Relaxed point defects in Rb3Hg3Cd (C2/m)

Each is one defect in a periodic cell, named by the atoms that it adds and removes. Nearby atoms may have rearranged, and its site needn't be the most stable one. Unless it was free, the lattice is the bulk crystal's, which may come from another functional.

One Cd vacancy (Cd7Hg24Rb24), relaxed in r2SCAN:
55
Lattice="0 10.5243 0 12.899 0 -0.0579 6.1611 21.0486 -16.2596" pbc="T T T"
Hg 13.408 21.05 -14.972
Rb 17.223 21.05 -15.01
Rb 10.752 23.713 -14.968
Hg 13.392 26.312 -14.952
Rb 17.212 26.312 -15.013
Rb 10.752 28.911 -14.968
Hg 6.956 23.707 -14.942
Hg 6.956 28.917 -14.942
Rb 8.058 21.05 -12.463
Hg 5.447 18.397 -12.367
Rb 14.504 18.421 -12.443
Hg 11.869 21.05 -12.388
Hg 5.447 23.703 -12.367
Rb 14.504 23.679 -12.443
Rb 8.063 26.312 -12.387
Hg 11.883 26.312 -12.359
Rb 10.558 13.13 -9.984
Rb 4.096 15.788 -9.996
Rb 10.558 18.446 -9.984
Rb 4.138 21.05 -9.963
Cd 6.768 13.195 -9.667
Cd 13.205 15.788 -9.653
Cd 6.768 18.38 -9.667
Cd 13.233 21.05 -9.688
Hg 14.396 13.165 -8.795
Hg 14.396 18.411 -8.795
Hg 7.861 21.05 -8.839
Hg 7.993 15.788 -8.71
Hg 4.669 13.21 -7.493
Hg 11.097 15.788 -7.502
Hg 4.669 18.365 -7.493
Hg 11.219 10.526 -7.44
Cd 12.301 13.179 -6.589
Cd 12.301 18.397 -6.589
Hg 5.814 10.526 -6.496
Cd 5.897 15.788 -6.538
Rb 14.994 10.526 -6.307
Rb 8.478 13.082 -6.264
Rb 14.997 15.788 -6.254
Rb 8.478 18.494 -6.264
Hg 7.205 5.263 -3.878
Hg 13.675 7.901 -3.907
Hg 13.675 13.15 -3.907
Rb 11.024 5.263 -3.849
Rb 4.69 8.013 -3.818
Rb 11.111 10.526 -3.805
Rb 4.69 13.038 -3.818
Hg 12.163 2.637 -1.328
Rb 1.93 5.263 -1.294
Hg 5.719 5.263 -1.308
Hg 12.163 7.89 -1.328
Rb 8.351 2.657 -1.242
Rb 8.351 7.87 -1.242
Rb 1.895 10.526 -1.231
Hg 5.672 10.526 -1.206
